Relaxed surfaces of Be2GeSiN4 (I-4)

Miller indices refer to the conventional cell with roughly a = 4.1 Å, c = 8.2 Å. A slab's termination, or an adsorbate's site, needn't be the most stable one. Unless it was free, the lattice is the bulk crystal's, which may come from another functional.

A (110) slab (8 Be, 4 Ge, 16 N and 4 Si atoms), relaxed in r2SCAN+rVV10 with the first 16 atoms held:
32
Lattice="5.0536 0 0 -1.7043 4.7576 0 0 0 24.1561" pbc="T T F"
Be 0 0 9.878
N 1.683 0.527 9.897
Ge 1.675 2.379 9.878
N 3.421 2.996 9.859
Si 2.527 0 11.333
N 4.166 0.602 11.278
Be -0.852 2.379 11.333
N 0.809 3.012 11.388
Ge 0 0 12.787
N 1.746 0.617 12.768
Be 1.675 2.379 12.787
N 3.357 2.906 12.806
Be 2.527 0 14.242
Si -0.852 2.379 14.242
N 0.787 2.981 14.187
N 4.188 0.633 14.297
N 1.756 0.681 6.934
N 3.313 2.943 7.025
Ge -1.507 4.706 7.133
Be 1.823 2.267 7.173
N 0.787 2.987 8.345
Be 0.832 4.753 8.346
N 4.155 0.645 8.438
Si -0.852 2.386 8.394
N 1.646 0.54 15.747
Ge 1.685 2.373 15.722
N 3.416 3.003 15.686
Be 0.002 0 15.792
Be -0.702 2.259 16.944
Si 1.02 4.67 16.938
N 4.155 0.668 17.146
N 0.753 3.033 17.173

A (100) slab (10 Be, 5 Ge, 20 N and 5 Si atoms), relaxed in r2SCAN+rVV10:
40
Lattice="4.1141 0 0 0 8.2646 0 0 0 24.1342" pbc="T T F"
N 1.588 0.419 7.219
N 2.463 7.765 7.228
Ge 0.04 4.217 7.638
Si 1.803 6.094 8.016
Be 4.095 8.242 7.984
Be 2.074 1.922 8.09
N 1.097 3.044 8.915
N 3.04 5.267 8.937
N 3.205 1.097 8.998
N 0.873 7.179 9.051
Be 2.082 4.148 9.924
Si 0.053 2.142 9.995
Be 4.056 6.184 10.034
Ge 2.045 8.261 10.053
N 3.08 3.103 10.958
N 1.081 5.196 11.003
N 0.997 1.124 11.073
N 3.101 7.205 11.118
Be 0 0.035 12.067
Be 2.057 2.108 12.067
Ge 0 4.153 12.067
Si 2.057 6.182 12.067
N 1.013 7.205 13.016
N 3.118 1.124 13.062
N 3.033 5.196 13.132
N 1.034 3.103 13.176
Si 4.062 2.142 14.139
Be 0.058 6.184 14.101
Ge 2.069 8.261 14.081
Be 2.032 4.148 14.21
N 0.91 1.097 15.136
N 3.241 7.179 15.083
N 3.017 3.044 15.22
N 1.074 5.267 15.197
Be 2.04 1.922 16.044
Si 2.311 6.094 16.118
Be 0.019 8.242 16.15
Ge 4.074 4.217 16.497
N 2.526 0.419 16.915
N 1.651 7.765 16.906

A (102) slab (16 Be, 8 Ge, 32 N and 8 Si atoms), relaxed in r2SCAN+rVV10 with the first 32 atoms held:
64
Lattice="4.1141 0 0 0 11.6623 0 0 0 24.2154" pbc="T T F"
Ge 0 0.026 9.931
N 1.081 1.529 9.94
Be 0 2.941 9.931
N 1.003 4.408 9.866
Be 0 5.857 9.931
Si 0 8.772 9.931
N 1.054 10.165 9.94
N 0.976 7.325 9.977
N 3.06 8.788 11.323
N 3.033 0.042 11.434
Si 2.057 1.49 11.388
N 3.111 2.883 11.398
Ge 2.057 4.405 11.388
N 3.138 5.909 11.398
Be 2.057 7.321 11.388
Be 2.057 10.237 11.388
Be 0 0.039 12.846
N 1.003 1.505 12.781
Be 0 2.954 12.846
Si 0 5.87 12.846
Ge 0 8.785 12.846
N 0.976 4.422 12.892
N 1.054 7.262 12.855
N 1.081 10.289 12.856
N 3.06 5.885 14.239
Ge 2.057 1.503 14.304
N 3.138 3.007 14.314
Be 2.057 4.418 14.304
Be 2.057 7.334 14.304
N 3.033 8.802 14.35
Si 2.057 10.249 14.304
N 3.111 11.642 14.313
N 0.997 1.402 6.943
N 1.03 4.464 7.039
N 0.881 7.321 7.003
N 1 10.191 7.024
Ge 0.159 2.935 7.191
Be 0.17 5.923 7.241
Be 0.206 8.77 7.21
Si 0.208 11.587 7.207
N 3.043 0.057 8.375
Si 2.046 4.436 8.449
Ge 2.03 7.343 8.368
Be 2.078 10.196 8.385
Be 2.082 1.474 8.469
N 2.983 2.938 8.472
N 3.091 5.794 8.462
N 3.129 8.839 8.483
N 0.989 10.248 15.724
Be 0.011 0.077 15.823
N 0.981 1.5 15.82
Si 4.093 2.94 15.85
N 1.048 4.352 15.774
Ge 4.108 5.826 15.786
N 1.001 7.401 15.81
Be 0.02 8.828 15.76
Be 2.271 1.571 17.033
Be 2.226 4.338 16.989
Si 2.234 7.356 16.984
N 3.034 2.986 17.136
Ge 2.247 10.364 17.09
N 2.93 5.872 17.221
N 3.118 0.174 17.277
N 3.062 8.764 17.289

A (110) slab (12 Be, 6 Ge, 24 N and 6 Si atoms), relaxed in r2SCAN+rVV10 with the first 16 atoms held:
48
Lattice="5.0536 0 0 -1.7043 4.7576 0 0 0 29.9744" pbc="T T F"
Ge 0 0 12.787
N 1.746 0.617 12.768
Be 1.675 2.379 12.787
N 3.357 2.906 12.806
Be 2.527 0 14.242
Si -0.852 2.379 14.242
N 0.787 2.981 14.187
N 4.188 0.633 14.297
Be 0 0 15.696
N 1.683 0.527 15.715
Ge 1.675 2.379 15.696
N 3.421 2.996 15.677
N 4.166 0.602 17.096
Si 2.527 0 17.151
Be -0.852 2.379 17.151
N 0.809 3.012 17.206
N 1.758 0.679 6.941
N 3.318 2.939 7.037
Ge -1.505 4.703 7.146
Be 1.827 2.264 7.18
Be 0.835 4.752 8.349
N 4.157 0.64 8.449
Si -0.846 2.38 8.403
N 0.792 2.987 8.352
N 1.676 0.532 9.902
Ge 1.68 2.382 9.885
N 3.431 2.988 9.874
Be -1.695 4.746 9.906
Si 2.524 0.002 11.329
N 4.167 0.6 11.277
Be -0.851 2.379 11.333
N 0.809 3.013 11.386
Ge 5.049 0.003 18.609
N 1.742 0.616 18.588
Be 1.676 2.38 18.607
N 3.357 2.912 18.617
Si -0.849 2.382 20.047
N 0.798 2.974 20.006
Be 0.83 4.747 20.025
N 4.18 0.634 20.111
Ge 1.693 2.367 21.541
N 3.421 3.003 21.495
N 1.647 0.536 21.555
Be -1.7 4.756 21.607
Si 1.022 4.668 22.744
Be -0.698 2.257 22.754
N 4.156 0.667 22.955
N 0.757 3.03 22.986
